Relaxed structures from a DFT study of the reaction Hf(NMe2)4 → Hf(NMe2)3* + NMe2* (dissociative adsorption) on bare Ge(100), with buckled dimers (p(2×2))

They can include metastable forms and reference structures, such as a clean host or a free molecule. Learned potentials proposed many of the starting structures, and made any amorphous part.

A slab (C8Ge56H40HfN4), relaxed in r2SCAN+rVV10 with the first 32 atoms held:
109
Lattice="11.3135 0 0 0 11.3135 0 0 0 27.5" pbc="T T F"
H 3.683 0.842 6.007
H 9.322 0.855 6
H 4.815 1.974 6.007
H 10.459 1.992 6
H 0.855 3.665 6
H 6.498 3.683 6.007
H 1.992 4.802 6
H 7.63 4.815 6.007
H 3.665 6.511 6
H 9.34 6.498 6.007
H 4.802 7.649 6
H 10.472 7.63 6.007
H 0.842 9.34 6.007
H 6.511 9.322 6
H 1.974 10.472 6.007
H 7.649 10.459 6
Ge 2.828 0 6.938
Ge 8.485 0 6.938
Ge 0 2.828 6.938
Ge 5.657 2.828 6.938
Ge 2.828 5.657 6.938
Ge 8.485 5.657 6.938
Ge 0 8.485 6.938
Ge 5.657 8.485 6.938
Ge 1.414 1.414 8.352
Ge 7.071 1.414 8.352
Ge 4.243 4.243 8.352
Ge 9.899 4.243 8.352
Ge 1.414 7.071 8.352
Ge 7.071 7.071 8.352
Ge 4.243 9.899 8.352
Ge 9.899 9.899 8.352
Ge 11.303 0.028 9.758
Ge 8.53 2.789 9.764
Ge 2.784 2.866 9.761
Ge 0.009 5.644 9.757
Ge 5.658 5.657 9.765
Ge 2.871 8.444 9.761
Ge 8.434 8.526 9.753
Ge 5.663 11.3 9.757
Ge 4.215 1.421 11.081
Ge 7.108 4.224 11.103
Ge 9.856 7.075 11.062
Ge 1.425 9.889 11.067
Ge 9.932 1.417 11.275
Ge 1.392 4.255 11.263
Ge 4.267 7.043 11.255
Ge 7.047 9.919 11.258
Ge 11.288 8.492 12.395
Ge 5.654 2.81 12.455
Ge 8.527 5.626 12.498
Ge 2.829 11.294 12.482
Ge 2.838 5.643 12.708
Ge 5.678 8.452 12.718
Ge 8.496 11.312 12.698
Ge 11.311 2.863 12.766
Ge 1.366 7.218 13.917
Ge 7.126 1.563 14.04
Ge 4.244 4.079 14.05
Ge 9.86 9.728 14.011
Ge 1.593 1.465 14.07
Ge 9.803 4.308 14.138
Ge 7.261 7.093 14.058
Ge 4.129 9.853 14.062
Ge 6.396 4.948 14.829
Ge 0.651 10.658 14.806
Ge 5.008 0.675 14.851
Ge 10.756 6.385 15.194
Ge 2.296 8.92 15.467
Ge 3.329 2.36 15.669
Ge 8.064 3.258 15.653
Ge 8.9 8.109 15.673
H 1.959 5.083 16.144
H 3.889 6.51 16.145
H 0.629 3.965 16.466
H 5.231 7.488 16.743
C 1.161 4.844 16.853
N 0.247 5.997 17.007
C 4.489 6.727 17.034
H 5.041 5.805 17.292
H 11.163 10.538 17.325
H 9.843 4.808 17.436
H 1.609 4.563 17.813
C 10.445 5.597 17.901
H 10.499 8.996 17.888
H 9.797 6.455 18.092
N 3.664 7.173 18.133
Hf 1.666 7.495 18.059
H 2.125 11.203 18.078
C 11.147 9.832 18.185
N 1.154 9.389 18.529
H 10.839 5.231 18.85
C 2.028 10.476 18.902
H 10.649 10.354 19.014
H 5.186 8.27 19.106
H 3.028 10.105 19.136
C 4.462 7.468 19.308
H 5.034 6.587 19.635
H 2.755 5.172 19.736
H 1.646 11.018 19.778
N 1.299 6.68 19.9
H 3.824 7.781 20.137
C 1.952 5.489 20.405
H 1.249 4.647 20.517
H 11.174 8.089 20.496
C 0.322 7.167 20.852
H 10.835 6.431 21.028
H 2.392 5.668 21.397
H 0.784 7.375 21.829

A slab (C8Ge56H40HfN4), relaxed in r2SCAN+rVV10 with the first 32 atoms held:
109
Lattice="11.3135 0 0 0 11.3135 0 0 0 27.5" pbc="T T F"
H 3.683 0.842 6.007
H 9.322 0.855 6
H 4.815 1.974 6.007
H 10.459 1.992 6
H 0.855 3.665 6
H 6.498 3.683 6.007
H 1.992 4.802 6
H 7.63 4.815 6.007
H 3.665 6.511 6
H 9.34 6.498 6.007
H 4.802 7.649 6
H 10.472 7.63 6.007
H 0.842 9.34 6.007
H 6.511 9.322 6
H 1.974 10.472 6.007
H 7.649 10.459 6
Ge 2.828 0 6.938
Ge 8.485 0 6.938
Ge 0 2.828 6.938
Ge 5.657 2.828 6.938
Ge 2.828 5.657 6.938
Ge 8.485 5.657 6.938
Ge 0 8.485 6.938
Ge 5.657 8.485 6.938
Ge 1.414 1.414 8.352
Ge 7.071 1.414 8.352
Ge 4.243 4.243 8.352
Ge 9.899 4.243 8.352
Ge 1.414 7.071 8.352
Ge 7.071 7.071 8.352
Ge 4.243 9.899 8.352
Ge 9.899 9.899 8.352
Ge 11.303 0.027 9.759
Ge 8.529 2.79 9.766
Ge 2.783 2.867 9.76
Ge 0.008 5.644 9.757
Ge 5.658 5.657 9.764
Ge 2.869 8.445 9.761
Ge 8.436 8.525 9.753
Ge 5.666 11.3 9.755
Ge 4.218 1.422 11.076
Ge 7.105 4.226 11.107
Ge 9.857 7.075 11.065
Ge 1.422 9.887 11.071
Ge 9.931 1.417 11.277
Ge 1.388 4.254 11.261
Ge 4.267 7.044 11.253
Ge 7.052 9.923 11.256
Ge 11.283 8.492 12.404
Ge 5.649 2.813 12.458
Ge 8.522 5.632 12.501
Ge 2.828 11.302 12.473
Ge 8.498 0.001 12.706
Ge 2.833 5.643 12.701
Ge 5.681 8.458 12.709
Ge 11.306 2.866 12.768
Ge 1.364 7.207 13.919
Ge 7.129 1.574 14.046
Ge 4.235 4.085 14.045
Ge 9.861 9.728 14.022
Ge 4.135 9.862 14.043
Ge 1.595 1.467 14.064
Ge 9.789 4.306 14.141
Ge 7.261 7.105 14.057
Ge 5.014 0.678 14.848
Ge 6.37 4.975 14.846
Ge 0.665 10.654 14.801
Ge 10.75 6.377 15.196
Ge 2.312 8.917 15.435
Ge 3.33 2.356 15.658
Ge 8.05 3.272 15.667
Ge 8.897 8.107 15.687
H 1.893 4.953 16.134
H 0.516 3.905 16.498
H 5.193 5.796 16.817
C 1.097 4.762 16.86
N 0.249 5.962 17.014
H 5.34 8.191 17.108
H 0.435 10.77 17.313
H 10.752 9.3 17.399
H 3.859 4.882 17.535
H 9.779 4.895 17.484
C 4.502 5.75 17.688
H 1.541 4.474 17.822
N 3.76 6.972 17.805
C 10.447 5.638 17.936
Hf 1.769 7.383 17.957
C 4.66 8.103 17.97
H 4.109 9.046 18.031
C 0.086 9.954 17.994
H 9.866 6.538 18.148
H 5.14 5.562 18.566
N 1.177 9.233 18.575
H 10.77 10.434 18.756
H 10.843 5.239 18.871
H 5.276 8.001 18.874
H 2.478 10.863 18.941
C 1.968 10.043 19.473
H 3.042 5.157 19.725
N 1.49 6.58 19.824
H 2.728 9.435 19.971
H 1.342 10.496 20.254
C 2.25 5.487 20.397
H 11.24 7.875 20.368
H 1.609 4.619 20.616
C 0.488 7.031 20.771
H 11.088 6.231 21.02
H 2.72 5.782 21.347
H 0.952 7.347 21.717

A slab (C8Ge56H40HfN4), relaxed in r2SCAN+rVV10 with the first 32 atoms held:
109
Lattice="11.3135 0 0 0 11.3135 0 0 0 27.5" pbc="T T F"
H 3.683 0.842 6.007
H 9.322 0.855 6
H 4.815 1.974 6.007
H 10.459 1.992 6
H 0.855 3.665 6
H 6.498 3.683 6.007
H 1.992 4.802 6
H 7.63 4.815 6.007
H 3.665 6.511 6
H 9.34 6.498 6.007
H 4.802 7.648 6
H 10.472 7.63 6.007
H 0.842 9.34 6.007
H 6.511 9.322 6
H 1.974 10.472 6.007
H 7.648 10.459 6
Ge 2.828 0 6.938
Ge 8.485 0 6.938
Ge 0 2.828 6.938
Ge 5.657 2.828 6.938
Ge 2.828 5.657 6.938
Ge 8.485 5.657 6.938
Ge 0 8.485 6.938
Ge 5.657 8.485 6.938
Ge 1.414 1.414 8.352
Ge 7.071 1.414 8.352
Ge 4.243 4.243 8.352
Ge 9.899 4.243 8.352
Ge 1.414 7.071 8.352
Ge 7.071 7.071 8.352
Ge 4.243 9.899 8.352
Ge 9.899 9.899 8.352
Ge 0 0.006 9.76
Ge 8.536 2.793 9.757
Ge 2.778 2.864 9.757
Ge 0 5.65 9.76
Ge 5.646 5.686 9.754
Ge 2.87 8.456 9.765
Ge 8.443 8.514 9.764
Ge 5.668 11.285 9.754
Ge 4.209 1.406 11.054
Ge 7.104 4.251 11.055
Ge 9.87 7.077 11.104
Ge 1.444 9.893 11.106
Ge 9.931 1.39 11.255
Ge 1.383 4.267 11.255
Ge 4.269 7.079 11.267
Ge 7.045 9.892 11.266
Ge 5.656 2.828 12.336
Ge 8.458 5.672 12.507
Ge -0.001 8.486 12.464
Ge 2.856 11.299 12.509
Ge 0.001 2.828 12.738
Ge 2.825 5.669 12.682
Ge 8.489 11.3 12.682
Ge 5.657 8.486 12.783
Ge 7.036 1.564 13.874
Ge 4.276 4.093 13.876
Ge 1.433 7.208 14.048
Ge 9.881 9.763 14.049
Ge 1.587 1.457 14.089
Ge 9.728 4.2 14.087
Ge 7.213 7.062 14.122
Ge 4.101 9.909 14.123
Ge 10.606 6.345 14.865
Ge 0.708 10.626 14.865
Ge 5.1 0.675 15.075
Ge 6.214 4.983 15.072
Ge 3.373 2.471 15.505
Ge 7.941 3.187 15.5
Ge 8.954 8.059 15.662
Ge 2.359 8.913 15.66
H 7.764 0.332 16.494
H 3.552 5.317 16.502
H 4.448 6.833 16.705
H 6.863 10.133 16.703
N 5.719 0.584 16.993
N 5.601 5.073 16.992
C 4.327 5.812 17.088
C 6.99 11.154 17.084
H 6.681 6.86 17.39
H 4.632 10.114 17.392
Hf 5.668 2.829 17.592
H 3.729 0.302 17.677
H 7.592 5.363 17.669
C 6.611 5.832 17.762
C 4.708 11.142 17.766
H 8.622 1.802 17.996
H 2.71 3.842 18.009
H 4.001 5.874 18.131
H 7.32 11.092 18.126
H 6.333 5.866 18.819
H 4.99 11.105 18.822
C 8.475 2.363 18.914
H 9.213 3.178 18.919
C 2.868 3.291 18.932
H 2.13 2.476 18.955
N 4.222 2.763 19.018
N 7.122 2.893 19.009
H 8.693 1.709 19.77
H 2.658 3.955 19.783
H 3.619 1.213 20.308
C 4.354 2.028 20.266
C 7.001 3.634 20.255
H 7.738 4.448 20.288
H 5.348 1.594 20.367
H 6.008 4.069 20.362
H 4.168 2.675 21.134
H 7.193 2.989 21.124

A slab (C8Ge56H40HfN4), relaxed in r2SCAN+rVV10 with the first 32 atoms held:
109
Lattice="11.3135 0 0 0 11.3135 0 0 0 27.5" pbc="T T F"
H 3.683 0.842 6.007
H 9.322 0.855 6
H 4.815 1.974 6.007
H 10.459 1.992 6
H 0.855 3.665 6
H 6.498 3.683 6.007
H 1.992 4.802 6
H 7.63 4.815 6.007
H 3.665 6.511 6
H 9.34 6.498 6.007
H 4.802 7.649 6
H 10.472 7.63 6.007
H 0.842 9.34 6.007
H 6.511 9.322 6
H 1.974 10.472 6.007
H 7.649 10.459 6
Ge 2.828 0 6.938
Ge 8.485 0 6.938
Ge 0 2.828 6.938
Ge 5.657 2.828 6.938
Ge 2.828 5.657 6.938
Ge 8.485 5.657 6.938
Ge 0 8.485 6.938
Ge 5.657 8.485 6.938
Ge 1.414 1.414 8.352
Ge 7.071 1.414 8.352
Ge 4.243 4.243 8.352
Ge 9.899 4.243 8.352
Ge 1.414 7.071 8.352
Ge 7.071 7.071 8.352
Ge 4.243 9.899 8.352
Ge 9.899 9.899 8.352
Ge 11.309 0.005 9.76
Ge 8.525 2.785 9.759
Ge 2.788 2.872 9.757
Ge 0.007 5.647 9.762
Ge 5.64 5.674 9.758
Ge 2.861 8.451 9.766
Ge 8.45 8.521 9.756
Ge 5.67 11.304 9.755
Ge 4.217 1.426 11.075
Ge 7.085 4.23 11.07
Ge 9.892 7.103 11.091
Ge 1.42 9.879 11.103
Ge 7.057 9.912 11.246
Ge 9.924 1.391 11.255
Ge 1.399 4.262 11.259
Ge 4.253 7.055 11.264
Ge 5.652 2.835 12.442
Ge 8.509 5.626 12.441
Ge 0.037 8.453 12.498
Ge 2.847 11.294 12.464
Ge 0.025 2.802 12.714
Ge 2.804 5.678 12.728
Ge 5.659 8.494 12.708
Ge 8.524 11.269 12.705
Ge 7.056 1.509 13.957
Ge 4.157 4.054 14.026
Ge 9.883 4.336 13.997
Ge 7.256 7.111 14.001
Ge 4.109 9.903 14.039
Ge 1.58 1.403 14.053
Ge 1.388 7.183 14.101
Ge 9.874 9.695 14.081
Ge 6.243 5.051 14.759
Ge 0.709 10.572 14.837
Ge 5.034 0.628 15.13
Ge 8.017 3.42 15.298
Ge 10.724 6.249 15.292
Ge 2.42 8.909 15.622
Ge 3.255 2.387 15.666
Ge 8.914 7.985 15.665
H 0.73 3.861 16.226
H 7.305 10.204 16.16
H 5.805 9.358 16.524
H 1.892 5.076 16.787
C 6.473 10.154 16.874
N 5.777 0.136 16.952
H 11.092 1.585 17.014
C 0.905 4.623 16.991
N 11.136 5.583 17.001
Hf 7.517 1.498 17.095
H 10.677 10.464 17.413
H 9.848 2.744 17.49
H 5.359 3.202 17.545
N 9.265 0.699 17.625
C 10.27 1.756 17.723
H 4.024 10.611 17.796
H 0.959 7.133 17.948
H 6.866 9.864 17.855
H 9.075 9.937 17.924
C 4.749 0.093 18.005
H 4.218 1.043 18.046
H 0.976 4.113 17.962
C 0.011 6.577 18.045
H 10.503 7.297 18.032
C 9.807 10.736 18.031
C 5.858 3.423 18.5
H 6.119 4.49 18.486
H 10.692 1.804 18.736
N 7.034 2.589 18.688
H 0.015 6.082 19.024
H 5.218 11.215 18.976
H 10.149 10.771 19.075
H 5.115 3.254 19.291
C 7.72 2.867 19.93
H 8.581 2.209 20.042
H 8.071 3.907 19.965
H 7.054 2.713 20.79

A slab (C8Ge56H40HfN4), relaxed in r2SCAN+rVV10 with the first 32 atoms held:
109
Lattice="11.3135 0 0 0 11.3135 0 0 0 27.5" pbc="T T F"
H 3.683 0.842 6.007
H 9.322 0.855 6
H 4.815 1.974 6.007
H 10.459 1.992 6
H 0.855 3.665 6
H 6.498 3.683 6.007
H 1.992 4.802 6
H 7.63 4.815 6.007
H 3.665 6.511 6
H 9.34 6.498 6.007
H 4.802 7.649 6
H 10.472 7.63 6.007
H 0.842 9.34 6.007
H 6.511 9.322 6
H 1.974 10.472 6.007
H 7.649 10.459 6
Ge 2.828 0 6.938
Ge 8.485 0 6.938
Ge 0 2.828 6.938
Ge 5.657 2.828 6.938
Ge 2.828 5.657 6.938
Ge 8.485 5.657 6.938
Ge 0 8.485 6.938
Ge 5.657 8.485 6.938
Ge 1.414 1.414 8.352
Ge 7.071 1.414 8.352
Ge 4.243 4.243 8.352
Ge 9.899 4.243 8.352
Ge 1.414 7.071 8.352
Ge 7.071 7.071 8.352
Ge 4.243 9.899 8.352
Ge 9.899 9.899 8.352
Ge 11.303 0.008 9.755
Ge 8.52 2.791 9.762
Ge 2.788 2.873 9.756
Ge 0.006 5.646 9.762
Ge 5.644 5.67 9.765
Ge 2.865 8.449 9.765
Ge 8.45 8.52 9.757
Ge 5.673 11.302 9.753
Ge 4.222 1.426 11.067
Ge 7.09 4.234 11.092
Ge 9.884 7.094 11.092
Ge 1.416 9.879 11.086
Ge 7.057 9.91 11.248
Ge 9.919 1.394 11.252
Ge 1.397 4.261 11.259
Ge 4.259 7.056 11.269
Ge 5.647 2.83 12.448
Ge 2.841 11.298 12.439
Ge 8.515 5.628 12.477
Ge 0.028 8.459 12.476
Ge 0.016 2.804 12.71
Ge 2.81 5.673 12.727
Ge 5.669 8.491 12.721
Ge 8.52 11.274 12.704
Ge 1.588 1.412 14.026
Ge 7.045 1.505 13.97
Ge 4.174 4.061 14.033
Ge 9.919 4.352 14.03
Ge 7.281 7.138 14.047
Ge 4.089 9.904 14.013
Ge 1.402 7.211 14.07
Ge 9.889 9.708 14.063
Ge 6.265 5.062 14.772
Ge 0.731 10.577 14.808
Ge 5.001 0.62 15.125
Ge 8.035 3.418 15.305
Ge 10.785 6.309 15.306
Ge 2.422 8.91 15.623
Ge 3.235 2.394 15.662
Ge 8.965 8.033 15.7
H 7.076 10.023 16.016
H 1.957 5.285 16.43
H 10.43 1.667 16.467
H 5.55 9.285 16.528
H 0.902 3.892 16.74
C 6.314 10.022 16.8
N 5.721 0.053 16.936
H 10.953 0.056 17.003
N 0.019 5.817 17.029
Hf 7.385 1.526 17.083
C 1.151 4.918 17.07
C 10.418 0.972 17.311
H 5.219 3.287 17.496
N 9.064 0.659 17.711
H 9.925 4.357 17.717
H 6.784 9.701 17.734
H 3.92 10.608 17.759
C 10.284 5.381 17.93
H 9.426 6.055 17.87
C 4.693 0.036 17.992
H 4.223 1.015 18.076
H 10.989 1.421 18.135
H 1.542 4.843 18.093
H 9.334 10.003 18.439
C 5.704 3.483 18.463
H 5.993 4.543 18.474
N 6.856 2.62 18.662
C 9.01 10.995 18.784
H 10.655 5.392 18.963
H 5.152 11.089 18.952
H 4.941 3.322 19.237
H 7.991 10.9 19.175
H 9.652 11.299 19.622
C 7.526 2.875 19.918
H 8.392 2.222 20.027
H 7.874 3.915 19.971
H 6.853 2.707 20.77

A slab (C8Ge56H40HfN4), relaxed in r2SCAN+rVV10 with the first 32 atoms held:
109
Lattice="11.3135 0 0 0 11.3135 0 0 0 27.5" pbc="T T F"
H 3.683 0.842 6.007
H 9.322 0.855 6
H 4.815 1.974 6.007
H 10.459 1.992 6
H 0.855 3.665 6
H 6.498 3.683 6.007
H 1.992 4.802 6
H 7.63 4.815 6.007
H 3.665 6.511 6
H 9.34 6.498 6.007
H 4.802 7.649 6
H 10.472 7.63 6.007
H 0.842 9.34 6.007
H 6.511 9.322 6
H 1.974 10.472 6.007
H 7.649 10.459 6
Ge 2.828 0 6.938
Ge 8.485 0 6.938
Ge 0 2.828 6.938
Ge 5.657 2.828 6.938
Ge 2.828 5.657 6.938
Ge 8.485 5.657 6.938
Ge 0 8.485 6.938
Ge 5.657 8.485 6.938
Ge 1.414 1.414 8.352
Ge 7.071 1.414 8.352
Ge 4.243 4.243 8.352
Ge 9.899 4.243 8.352
Ge 1.414 7.071 8.352
Ge 7.071 7.071 8.352
Ge 4.243 9.899 8.352
Ge 9.899 9.899 8.352
Ge 11.306 0.009 9.756
Ge 8.523 2.787 9.758
Ge 2.787 2.872 9.757
Ge 0.007 5.646 9.763
Ge 5.643 5.672 9.763
Ge 2.862 8.451 9.764
Ge 8.45 8.517 9.757
Ge 5.671 11.303 9.754
Ge 4.218 1.425 11.073
Ge 7.093 4.233 11.081
Ge 9.887 7.097 11.097
Ge 1.422 9.886 11.091
Ge 7.055 9.908 11.244
Ge 9.923 1.396 11.251
Ge 1.394 4.258 11.261
Ge 4.253 7.056 11.265
Ge 5.65 2.834 12.44
Ge 8.526 5.612 12.467
Ge 0.032 8.469 12.48
Ge 2.847 11.294 12.459
Ge 0.016 2.803 12.72
Ge 2.805 5.675 12.725
Ge 5.658 8.493 12.713
Ge 8.52 11.274 12.693
Ge 1.584 1.409 14.045
Ge 7.046 1.5 13.954
Ge 4.167 4.059 14.026
Ge 9.91 4.339 14.044
Ge 7.262 7.114 14.008
Ge 4.097 9.899 14.04
Ge 1.399 7.213 14.073
Ge 9.879 9.715 14.069
Ge 6.253 5.054 14.772
Ge 0.716 10.577 14.834
Ge 5.016 0.628 15.129
Ge 8.015 3.402 15.302
Ge 10.771 6.317 15.295
Ge 2.415 8.906 15.637
Ge 3.245 2.4 15.666
Ge 8.923 8.012 15.65
H 7.249 10.146 16.163
H 1.904 5.222 16.413
H 5.723 9.346 16.526
H 11.123 1.272 16.845
H 0.801 3.903 16.837
C 6.413 10.123 16.876
N 5.756 0.125 16.951
N 0.015 5.885 17.029
Hf 7.544 1.422 17.059
C 1.102 4.934 17.098
H 9.944 2.525 17.229
H 10.569 10.21 17.458
N 9.264 0.546 17.571
C 10.325 1.546 17.552
H 5.442 3.172 17.592
H 3.986 10.653 17.811
H 9.815 4.611 17.858
H 9.507 6.355 17.949
H 6.797 9.824 17.858
C 4.733 0.115 18.011
C 10.293 5.598 17.999
H 4.229 1.08 18.051
H 1.522 4.906 18.112
H 8.964 9.841 18.084
C 9.747 10.597 18.08
H 10.772 1.674 18.547
C 5.966 3.359 18.542
H 6.254 4.419 18.544
N 7.125 2.494 18.685
H 10.719 5.615 19.011
H 5.205 11.23 18.979
H 10.136 10.713 19.101
H 5.237 3.192 19.346
C 7.844 2.726 19.917
H 8.702 2.058 19.986
H 8.204 3.763 19.976
H 7.2 2.55 20.789

A slab (C8Ge56H40HfN4), relaxed in r2SCAN+rVV10 with the first 32 atoms held:
109
Lattice="11.3135 0 0 0 11.3135 0 0 0 27.5" pbc="T T F"
H 3.683 0.842 6.007
H 9.322 0.855 6
H 4.815 1.974 6.007
H 10.459 1.992 6
H 0.855 3.665 6
H 6.498 3.683 6.007
H 1.992 4.802 6
H 7.63 4.815 6.007
H 3.665 6.511 6
H 9.34 6.498 6.007
H 4.802 7.648 6
H 10.472 7.63 6.007
H 0.842 9.34 6.007
H 6.511 9.322 6
H 1.974 10.472 6.007
H 7.648 10.459 6
Ge 2.828 0 6.938
Ge 8.485 0 6.938
Ge 0 2.828 6.938
Ge 5.657 2.828 6.938
Ge 2.828 5.657 6.938
Ge 8.485 5.657 6.938
Ge 0 8.485 6.938
Ge 5.657 8.485 6.938
Ge 1.414 1.414 8.352
Ge 7.071 1.414 8.352
Ge 4.243 4.243 8.352
Ge 9.899 4.243 8.352
Ge 1.414 7.071 8.352
Ge 7.071 7.071 8.352
Ge 4.243 9.899 8.352
Ge 9.899 9.899 8.352
Ge 11.306 0.012 9.753
Ge 8.525 2.791 9.762
Ge 2.783 2.87 9.762
Ge 0.01 5.64 9.758
Ge 5.646 5.666 9.755
Ge 2.869 8.446 9.761
Ge 8.45 8.521 9.76
Ge 5.663 11.31 9.759
Ge 4.219 1.435 11.089
Ge 7.097 4.242 11.083
Ge 9.897 7.093 11.081
Ge 1.436 9.893 11.078
Ge 7.052 9.919 11.248
Ge 9.927 1.399 11.253
Ge 1.383 4.25 11.269
Ge 4.26 7.041 11.257
Ge 0.043 8.464 12.442
Ge 2.82 0.015 12.476
Ge 5.661 2.84 12.459
Ge 8.521 5.641 12.458
Ge 8.488 0 12.697
Ge 11.3 2.816 12.744
Ge 2.804 5.669 12.713
Ge 5.639 8.507 12.704
Ge 7.083 1.547 14.038
Ge 4.164 4.077 14.045
Ge 7.176 7.061 14.008
Ge 1.417 7.231 14.034
Ge 9.948 9.758 13.967
Ge 1.553 1.391 14.057
Ge 9.759 4.253 14.052
Ge 4.049 9.836 14.064
Ge 4.948 0.657 14.802
Ge 6.297 4.939 14.816
Ge 0.642 10.654 15.143
Ge 10.846 6.166 15.18
Ge 9.041 7.881 15.391
Ge 3.281 2.343 15.639
Ge 8 3.309 15.583
Ge 2.399 8.843 15.695
H 9.568 1.026 16.05
H 11.027 1.957 16.354
H 2.061 5.508 16.457
C 10.398 1.155 16.761
H 1.166 4.015 16.803
H 5.794 9.812 16.865
N 11.147 11.212 16.919
N 0.047 5.835 16.958
C 1.276 5.078 17.085
Hf 9.373 9.899 17.137
H 6.195 0.96 17.326
H 7.032 8.671 17.387
H 10.054 4.245 17.55
N 7.595 10.712 17.536
C 6.591 9.654 17.606
H 1.507 0.905 17.736
H 9.995 1.494 17.723
H 9.413 5.887 17.742
C 10.323 5.284 17.807
H 7.786 1.464 17.889
C 0.852 0.058 17.971
C 7.049 0.665 17.957
H 1.46 10.472 18.037
H 1.627 5.102 18.124
H 0.272 8.357 18.054
H 6.135 9.607 18.603
H 0.369 0.239 18.938
H 10.659 5.282 18.853
N 9.794 9.102 18.913
H 6.679 0.607 18.991
C 11.076 8.423 19.024
H 10.948 7.391 19.367
H 0.426 8.942 19.729
H 8.116 9.616 20.055
C 9.06 9.081 20.159
H 8.845 8.051 20.473
H 9.637 9.556 20.964
